Relaxed surfaces of NaTlS3 (Cmc21)

Miller indices refer to the conventional cell with roughly a = 7.0 Å, b = 9.6 Å, c = 7.2 Å. A slab's termination, or an adsorbate's site, needn't be the most stable one. Unless it was free, the lattice is the bulk crystal's, which may come from another functional.

A (110) slab (6 Na, 18 S and 6 Tl atoms), relaxed in r2SCAN+rVV10:
30
Lattice="5.8563 0 0 0 7.0601 0 0 0 31.1642" pbc="T T F"
Tl 3.29 5.999 7.452
S 0.211 6.814 7.81
S 1.466 1.167 8.676
S 3.741 3.63 9.413
Na 0.899 4.44 9.481
S 2.335 0.067 10.238
Na 5.13 0.854 10.447
S 4.373 4.825 11.003
S 5.649 3.542 12.072
Tl 2.74 2.304 12.361
Tl 1.771 5.819 13.106
S 4.653 0.035 13.359
S 0.085 1.293 14.426
Na 5.253 4.299 14.969
S 2.299 3.557 15.233
S 0.803 0.027 15.931
Na 3.705 0.769 16.195
S 3.017 4.824 16.738
S 4.305 3.565 17.806
Tl 1.331 2.289 18.058
Tl 0.362 5.834 18.803
S 3.31 0.012 19.093
S 4.585 1.295 20.161
Na 3.828 4.384 20.717
S 0.766 3.597 20.926
Na 2.203 0.91 21.683
S 5.217 0.1 21.751
S 1.635 4.697 22.488
S 2.891 3.284 23.355
Tl 5.668 2.469 23.712

A (221) slab (10 Na, 30 S and 10 Tl atoms), relaxed in r2SCAN+rVV10 with the first 20 atoms held:
50
Lattice="5.8563 0 0 1.3772 15.2242 0 0 0 29.0002" pbc="T T F"
S 1.461 8.188 12.239
Tl 3.152 12.864 12.689
S 4.396 4.054 13.051
S 2.195 6.453 13.152
Tl 2.705 1.187 13.33
S 6.036 13.958 13.416
S 5.676 2.48 13.565
Na 5.087 7.049 13.671
S 3.661 9.985 13.83
Na 6.625 10.775 13.869
S 1.461 14.736 14.879
Tl 1.775 4.188 15.329
S 4.396 10.602 15.691
S 2.195 13.001 15.791
Tl 2.705 7.735 15.97
S 4.659 5.282 16.056
S 5.676 9.028 16.205
Na 5.087 13.597 16.311
S 2.284 1.309 16.47
Na 5.248 2.099 16.509
Tl 3.247 0.051 7.577
S 0.14 0.722 8.213
S 5.089 12.378 8.474
Na 2.252 13.114 8.943
S 1.424 1.664 9.546
Tl 3.262 6.378 10.288
S 5.704 12.806 10.419
S 2.289 0.025 10.53
Tl 4.338 9.928 10.59
S 6.001 7.339 10.839
S 1.15 11.223 10.905
Na 5.117 0.58 11.074
S 3.793 3.564 11.104
Na 0.902 4.158 11.471
S 5.991 6.017 17.498
Tl 1.712 10.786 18.008
S 3.082 1.874 18.325
S 0.77 4.267 18.439
S 4.37 0.305 18.739
Na 3.64 4.926 18.743
S 4.66 11.749 18.671
Tl 2.757 14.445 18.76
S 2.269 7.751 19.033
Na 5.309 8.515 19.169
S 5.868 12.435 20.25
S 3.05 8.049 20.951
S 6.591 10.659 21.08
Tl 1.26 5.542 21.208
S 4.341 6.443 21.194
Na 3.611 10.91 21.193
